Mg2SnZn2Te5 (I-4m2)

Mg2SnZn2Te5 was derived from Mg2CdZn2Te5 (I-4m2; itself a constructed crystal) by replacing Cd by Sn.

Method
We optimised the atoms and lattice with plane-wave HSE06 in VASP, keeping the symmetry. For comparison we relaxed it with r2SCAN (VASP) and the machine-learned potential PET-MAD-S 1.6.

Computing times, on virtual CPUs of a shared Intel Xeon server
Method | k-points | One run
HSE06 (VASP) | 4×4×4 | 14 min on 16 CPUs
r2SCAN (VASP) | 6×6×6 | 4.9 min on 4 CPUs
revTPSS (VASP) | 6×6×6 | 18 min on 2 CPUs
PET-MAD-S 1.6 | n/a | under 1 s on 1 CPU
One run is the wall time to compute the 10-atom cell from scratch, at fixed geometry with those k-points, plus any analysis of its bands, orbitals and charges, which differs between methods. Semilocal runs correct the energies, forces and stresses of HSE06 (VASP) for a coarse k-mesh, and a single run's time leaves them out.

A machine-learned potential finds that this structure, once disturbed, distorts and gains at least 29 meV per atom. Spin-orbit coupling is left out of the properties listed below, though the crystal holds Te. The HSE06 k-mesh is coarse, which can put its gap about 0.05 eV off.

Structure
data_Mg2SnZn2Te5
_symmetry_space_group_name_H-M 'I-4m2'
_symmetry_Int_Tables_number 119
_cell_length_a 4.497
_cell_length_b 4.497
_cell_length_c 33.514
_cell_angle_alpha 90
_cell_angle_beta 90
_cell_angle_gamma 90
loop_
_atom_site_label
_atom_site_fract_x
_atom_site_fract_y
_atom_site_fract_z
Mg1 0 0 0.2009
Zn1 0 0 0.3922
Sn1 0 0 0
Te1 0 0.5 0.25
Te2 0 0.5 0.0635
Te3 0.5 0 0.1518

Stability
At 0 K, PET-MAD-S 1.6 finds a vibration that is very soft or unstable.

Properties
Band gap (eV): HSE06 gives 1.30, r2SCAN gives 0.96
Formation energy (eV/atom): HSE06 gives −0.614, r2SCAN gives −0.601, PET-MAD-S 1.6 gives −0.626
Volume per atom (Å³): HSE06 gives 33.89, r2SCAN gives 33.69, PET-MAD-S 1.6 gives 33.66
Harmonic-mean electron mass (m_e): r2SCAN gives 0.415
Harmonic-mean hole mass (m_e): r2SCAN gives 0.90

In HSE06 the gap is indirect. PBEsol in the program VASP disagrees on the formation energy, giving −0.436 eV/atom.